Relaxed structures: Fm-3m HfC(100) on P42/mnm RuIn3(100)

5 cells of HfC(100) on 1 of RuIn3(100), with [031] along [010]; the film is strained by −0.6% and −4.3% in the plane and +0.9% along its normal. The learned potential PET-MAD placed the film on the substrate, for up to three pairs of terminations. DFT then relaxed up to 6 Å on each side of the interface, with the rest of the substrate held and the rest of the film rigid, and the same atoms of each slab alone.

The interface (25 C, 25 Hf, 42 In and 14 Ru atoms), relaxed in r2SCAN+rVV10:
106
Lattice="7.0078 0 0 0 7.279 0 0 0 48" pbc="T T F"
In 6.764 3.637 6.504
In 2.44 1.848 7.655
In 2.437 5.421 7.656
Ru 4.455 3.637 7.779
In 5.971 1.656 8.778
In 5.97 5.622 8.773
Ru 1.137 7.277 9.062
In 3.499 3.637 10.111
In 3.541 7.277 10.088
In 1.053 1.759 11.146
In 1.056 5.516 11.145
Ru 5.916 0.001 11.184
In 4.592 1.917 12.487
Ru 2.413 3.639 12.484
In 4.592 5.362 12.487
In 0 0 13.575
In 0 3.639 13.575
In 2.416 1.917 14.664
Ru 4.595 3.639 14.666
In 2.416 5.362 14.664
Ru 1.091 0 15.988
In 5.92 1.722 15.991
In 5.92 5.557 15.991
In 3.504 0 17.079
In 3.504 3.639 17.079
Ru 5.917 0 18.17
In 1.088 1.722 18.168
In 1.088 5.557 18.168
In 4.592 1.917 19.495
Ru 2.413 3.639 19.492
In 4.592 5.362 19.495
In 0 0 20.583
In 0 3.639 20.583
In 2.416 1.917 21.671
Ru 4.595 3.639 21.674
In 2.416 5.362 21.671
Ru 1.091 0 22.996
In 5.92 1.722 22.999
In 5.92 5.557 22.999
In 3.504 0 24.087
In 3.504 3.639 24.087
Ru 5.917 0 25.178
In 1.088 1.722 25.175
In 1.088 5.557 25.175
In 4.595 1.871 26.486
Ru 2.408 3.668 26.472
In 4.48 5.415 26.543
In 6.939 3.795 27.378
In 0.054 7.156 27.625
In 2.125 1.964 28.434
Ru 4.614 3.487 28.605
In 2.528 5.139 29.111
In 6.588 2.265 29.948
In 5.689 5.63 29.899
In 3.997 0.888 30.001
Ru 1.133 7.208 30.114
C 6.766 2.662 32.221
Hf 4.651 3.364 32.194
C 2.552 4.062 32.212
C 5.363 5.529 32.231
Hf 3.254 6.239 32.235
C 1.164 7.005 32.221
Hf 6.059 0.414 32.31
C 3.974 1.179 32.267
Hf 1.862 1.916 32.255
Hf 0.486 4.806 32.266
C 6.071 0.437 34.528
C 1.863 1.895 34.521
C 4.668 3.352 34.505
C 0.466 4.808 34.512
C 3.265 6.256 34.512
Hf 1.17 6.99 34.532
Hf 3.962 1.167 34.552
Hf 6.767 2.623 34.559
Hf 2.571 4.078 34.555
Hf 5.365 5.522 34.557
Hf 6.071 0.438 36.869
C 3.968 1.166 36.869
Hf 1.866 1.894 36.869
C 6.771 2.622 36.869
Hf 4.669 3.349 36.869
C 2.567 4.077 36.869
Hf 0.464 4.805 36.869
C 5.37 5.533 36.869
Hf 3.268 6.261 36.869
C 1.165 6.989 36.869
C 6.07 0.435 39.224
Hf 3.969 1.166 39.162
C 1.865 1.891 39.224
Hf 6.772 2.622 39.162
C 4.668 3.347 39.224
Hf 2.567 4.078 39.162
C 0.464 4.803 39.224
Hf 5.37 5.534 39.162
C 3.267 6.258 39.224
Hf 1.166 6.99 39.162
Hf 6.07 0.436 41.444
Hf 1.866 1.892 41.444
Hf 4.669 3.348 41.444
Hf 0.464 4.804 41.444
Hf 3.267 6.26 41.444
C 3.968 1.163 41.535
C 6.771 2.618 41.535
C 2.567 4.074 41.535
C 5.37 5.53 41.535
C 1.165 6.986 41.535

The slab of P42/mnm RuIn3(100) alone (42 In and 14 Ru atoms), relaxed in r2SCAN+rVV10:
56
Lattice="7.0078 0 0 0 7.279 0 0 0 38.4" pbc="T T F"
In 6.764 3.637 6.871
In 2.44 1.848 8.022
In 2.437 5.421 8.023
Ru 4.455 3.637 8.146
In 5.971 1.656 9.145
In 5.97 5.622 9.14
Ru 1.137 7.277 9.429
In 3.499 3.637 10.478
In 3.541 7.277 10.455
In 1.053 1.759 11.513
In 1.056 5.516 11.512
Ru 5.916 0.001 11.551
In 4.592 1.917 12.854
Ru 2.413 3.639 12.851
In 4.592 5.362 12.854
In 0 0 13.942
In 0 3.639 13.942
In 2.416 1.917 15.03
Ru 4.595 3.639 15.033
In 2.416 5.362 15.03
Ru 1.091 0 16.355
In 5.92 1.722 16.358
In 5.92 5.557 16.358
In 3.504 0 17.446
In 3.504 3.639 17.446
Ru 5.917 0 18.537
In 1.088 1.722 18.535
In 1.088 5.557 18.535
In 4.592 1.917 19.862
Ru 2.413 3.639 19.859
In 4.592 5.362 19.862
In 0 0 20.95
In 0 3.639 20.95
In 2.416 1.917 22.038
Ru 4.595 3.639 22.041
In 2.416 5.362 22.038
Ru 1.091 0 23.363
In 5.92 1.722 23.366
In 5.92 5.557 23.366
In 3.504 0 24.454
In 3.504 3.639 24.454
Ru 5.917 0 25.545
In 1.088 1.722 25.542
In 1.088 5.557 25.542
In 4.537 1.878 26.866
Ru 2.413 3.639 26.881
In 4.537 5.401 26.866
In 0.011 0 27.925
In 0.001 3.639 27.883
Ru 4.611 3.639 28.96
In 2.425 1.976 29.204
In 2.425 5.303 29.204
Ru 0.916 0 30.306
In 5.928 1.81 30.331
In 5.929 5.469 30.33
In 3.343 0.001 31.451

The strained slab of Fm-3m HfC(100) alone (25 C and 25 Hf atoms), relaxed in r2SCAN+rVV10:
50
Lattice="7.0078 0 0 0 7.279 0 0 0 22.4" pbc="T T F"
C 3.971 1.149 6.547
C 6.774 2.604 6.547
C 2.57 4.06 6.547
C 5.373 5.516 6.547
C 1.168 6.972 6.547
Hf 6.074 0.421 6.597
Hf 1.869 1.877 6.597
Hf 4.672 3.332 6.597
Hf 0.467 4.788 6.597
Hf 3.27 6.244 6.597
C 6.074 0.421 8.856
Hf 3.971 1.149 8.876
C 1.869 1.877 8.856
Hf 6.774 2.604 8.876
C 4.672 3.332 8.856
Hf 2.57 4.06 8.876
C 0.467 4.788 8.856
Hf 5.373 5.516 8.876
C 3.27 6.244 8.856
Hf 1.168 6.972 8.876
Hf 6.074 0.421 11.2
C 3.971 1.149 11.2
Hf 1.869 1.877 11.2
C 6.774 2.605 11.2
Hf 4.672 3.333 11.2
C 2.57 4.06 11.2
Hf 0.467 4.788 11.2
C 5.373 5.516 11.2
Hf 3.271 6.244 11.2
C 1.168 6.972 11.2
Hf 3.972 1.149 13.494
Hf 6.775 2.605 13.494
Hf 2.57 4.061 13.494
Hf 5.373 5.517 13.494
Hf 1.169 6.973 13.494
C 6.073 0.418 13.555
C 1.868 1.874 13.555
C 4.671 3.33 13.555
C 0.467 4.786 13.555
C 3.27 6.242 13.555
Hf 6.073 0.419 15.775
Hf 1.869 1.875 15.775
Hf 4.672 3.331 15.775
Hf 0.467 4.787 15.775
Hf 3.27 6.243 15.775
C 3.971 1.145 15.866
C 6.774 2.601 15.866
C 2.57 4.057 15.866
C 5.373 5.513 15.866
C 1.168 6.969 15.866
